Relaxed crystal structures

Mn2SiO4 (Fddd), relaxed in HSE06:
{"group": "Fddd", "origin": 2, "cell": {"a": 5.909, "b": 11.226, "c": 9.522}, "sites": [["Mn", "16g", 0.125, 0.125, 0.4348], ["Si", "8a", 0.125, 0.125, 0.125], ["O", "32h", -0.0311, 0.0479, 0.2335]]}

Mn2SiO4 (Pnma), relaxed in HSE06:
{"group": "Pbnm", "cell": {"a": 4.893, "b": 10.609, "c": 6.261}, "sites": [["Mn", "4a", 0, 0, 0], ["Mn", "4c", 0.9873, 0.2811, 0.25], ["Si", "4c", 0.4266, 0.0962, 0.25], ["O", "4c", 0.7575, 0.0938, 0.25], ["O", "4c", 0.211, 0.4534, 0.25], ["O", "8d", 0.2865, 0.1634, 0.0413]]}
